Relaxed structures: I41/amd TiO2(101) on I4/mmm K2HgO2(110)

2 cells of TiO2(101) on 1 of K2HgO2(110), with [1-1-1] along [1-10]; the film is strained by +0.2% and −1.8% in the plane and +1.0% along its normal. The learned potential PET-MAD placed the film on the substrate, for up to three pairs of terminations. DFT then relaxed up to 6 Å on each side of the interface, with the rest of the substrate held and the rest of the film rigid, and the same atoms of each slab alone.

The interface (7 Hg, 14 K, 62 O and 24 Ti atoms), relaxed in r2SCAN+rVV10:
107
Lattice="5.4532 0 0 -2.7266 6.994 0 0 0 51.2" pbc="T T F"
O -0.002 1.968 6.605
K 2.727 2.414 6.567
K 0.003 4.574 6.569
O 2.728 5.021 6.605
Hg -2.723 6.991 6.597
Hg 2.728 0 9.287
O 2.721 1.975 9.281
K -0.001 2.392 9.326
K 2.728 4.604 9.325
O 0 5.021 9.285
Hg 0 0 12.045
O 0 1.986 12.045
K 2.727 2.377 12.045
K 0 4.617 12.045
O 2.727 5.008 12.045
Hg 2.727 0 14.772
O 2.727 1.986 14.772
K 0 2.377 14.772
K 2.727 4.617 14.772
O 0 5.008 14.772
Hg 0 0 17.498
O 0 1.986 17.498
K 2.727 2.377 17.498
K 0 4.617 17.498
O 2.727 5.008 17.498
O 2.809 1.953 20.174
K 2.648 4.575 20.199
O -0.103 5.009 20.205
Hg -0.005 6.979 20.172
K 0.072 2.358 20.323
Hg 2.531 6.76 22.829
K 2.989 2.33 22.864
K -0.263 5.019 22.942
O 2.2 4.813 23.09
O 0.37 1.617 23.232
O 2.628 0.466 24.555
O -1.449 3.862 24.691
Ti 1.01 1.17 25.217
O 1.298 3.05 25.252
Ti 2.418 4.608 25.269
O 2.668 6.523 25.303
O 0.618 5.279 25.998
O 4.751 1.754 26.121
Ti 3.623 0.179 26.166
Ti -0.422 3.653 26.216
O 1.928 0.853 26.89
O 3.269 4.331 26.939
O 3.922 0.037 28.108
O -0.134 3.607 28.13
Ti 2.226 0.681 28.82
Ti 3.576 4.185 28.848
O 2.552 2.572 28.969
O -1.543 6.079 28.963
O 0.498 1.351 29.588
O 1.883 4.841 29.624
Ti 0.833 3.239 29.742
Ti 2.197 6.736 29.742
O 3.195 0.32 30.459
O -0.895 3.817 30.459
O 1.161 3.133 31.659
O 2.525 6.63 31.659
Ti 3.521 0.216 32.373
Ti -0.569 3.713 32.373
O 3.848 2.102 32.517
O -0.241 5.599 32.517
O 1.81 0.875 33.153
O 3.174 4.372 33.153
Ti 2.137 2.762 33.294
Ti -1.953 6.259 33.294
O 0.408 3.34 34.012
O 1.772 6.836 34.012
O 2.465 2.656 35.211
O -1.625 6.153 35.211
Ti 0.734 3.236 35.925
Ti 2.098 6.732 35.925
O -0.301 1.625 36.069
O 1.062 5.122 36.069
O 3.114 0.397 36.705
O -0.976 3.894 36.705
Ti 3.441 2.284 36.846
Ti -0.649 5.781 36.846
O 1.712 2.862 37.564
O -2.378 6.359 37.564
O 3.769 2.178 38.763
O -0.321 5.675 38.763
Ti 2.038 2.758 39.478
Ti -2.052 6.255 39.478
O 1.003 1.147 39.621
O 2.366 4.644 39.621
O 0.32 3.423 40.223
O 1.683 6.92 40.223
Ti 4.714 1.823 40.344
Ti 0.624 5.32 40.344
O 3.053 2.386 41.121
O -1.037 5.883 41.121
O -0.288 1.65 42.25
O 1.075 5.147 42.25
O 2.374 0.641 43.161
Ti 3.415 2.247 43.163
O 3.737 4.138 43.161
Ti -0.675 5.744 43.163
Ti 0.57 1.335 43.775
Ti 1.934 4.832 43.775
O 1.725 2.9 44.013
O -2.365 6.397 44.013
O 4.493 1.864 44.608
O 0.403 5.361 44.608

The slab of I4/mmm K2HgO2(110) alone (7 Hg, 14 K and 14 O atoms), relaxed in r2SCAN+rVV10:
35
Lattice="5.4532 0 0 -2.7266 6.994 0 0 0 30.24" pbc="T T F"
K 2.727 2.414 6.914
K 0.003 4.574 6.916
Hg -2.723 6.991 6.944
O -0.002 1.968 6.952
O 2.728 5.021 6.952
Hg 2.728 0 9.634
O 2.721 1.975 9.627
O 0 5.021 9.632
K -0.001 2.392 9.673
K 2.728 4.604 9.672
Hg 0 0 12.392
O 0 1.986 12.392
K 2.727 2.377 12.392
K 0 4.617 12.392
O 2.727 5.008 12.392
Hg 2.727 0 15.119
O 2.727 1.986 15.119
K 0 2.377 15.119
K 2.727 4.617 15.119
O 0 5.008 15.119
Hg 0 0 17.845
O 0 1.986 17.845
K 2.727 2.377 17.845
K 0 4.617 17.845
O 2.727 5.008 17.845
O 2.726 1.968 20.596
K 0 2.378 20.564
K 2.728 4.613 20.563
O 0.002 5.023 20.597
Hg 0.001 6.993 20.596
O 0 1.965 23.26
K 2.727 2.419 23.308
K 0.002 4.569 23.308
O 2.729 5.022 23.26
Hg -2.726 6.991 23.262

The strained slab of I41/amd TiO2(101) alone (48 O and 24 Ti atoms), relaxed in r2SCAN+rVV10:
72
Lattice="5.4532 0 0 -2.7266 6.994 0 0 0 33.6" pbc="T T F"
O 2.466 0.636 6.797
O 3.829 4.133 6.796
O 1.143 3.097 7.401
O 2.506 6.594 7.401
Ti 0.944 1.16 7.624
Ti 2.307 4.657 7.624
Ti 3.549 0.248 8.248
O 4.585 1.857 8.241
Ti -0.541 3.745 8.248
O 0.495 5.354 8.241
O 1.792 0.852 9.158
O 3.155 4.349 9.158
O 3.908 0.111 10.282
O -0.182 3.608 10.282
Ti 2.253 0.674 11.063
Ti 3.616 4.171 11.063
O 2.55 2.574 11.176
O -1.54 6.071 11.177
O 0.497 1.353 11.808
O 1.861 4.85 11.808
Ti 0.838 3.236 11.927
Ti 2.202 6.733 11.927
O 3.2 0.317 12.645
O -0.89 3.814 12.645
O 1.167 3.13 13.844
O 2.53 6.627 13.844
Ti 3.526 0.213 14.559
Ti -0.564 3.71 14.559
O 3.853 2.099 14.702
O -0.236 5.596 14.702
O 1.815 0.871 15.338
O 3.179 4.368 15.338
Ti 2.142 2.758 15.479
Ti -1.948 6.255 15.479
O 0.413 3.336 16.197
O 1.777 6.833 16.197
O 2.47 2.652 17.396
O -1.62 6.149 17.396
Ti 0.739 3.232 18.111
Ti 2.103 6.729 18.111
O -0.296 1.621 18.254
O 1.067 5.118 18.254
O 3.119 0.394 18.891
O -0.971 3.891 18.891
Ti 3.446 2.28 19.032
Ti -0.644 5.777 19.032
O 1.717 2.858 19.749
O -2.373 6.355 19.749
O 3.774 2.174 20.948
O -0.316 5.671 20.948
Ti 2.043 2.754 21.663
Ti -2.047 6.251 21.663
O 1.008 1.143 21.806
O 2.371 4.64 21.806
O 0.325 3.419 22.408
O 1.688 6.916 22.408
Ti 4.719 1.82 22.53
Ti 0.629 5.317 22.53
O 3.058 2.382 23.307
O -1.032 5.879 23.307
O -0.283 1.646 24.435
O 1.08 5.143 24.435
O 2.379 0.638 25.346
Ti 3.42 2.243 25.348
O 3.742 4.135 25.346
Ti -0.67 5.74 25.348
Ti 0.575 1.331 25.961
Ti 1.939 4.829 25.961
O 1.73 2.897 26.198
O -2.36 6.394 26.198
O 4.498 1.86 26.794
O 0.408 5.357 26.794
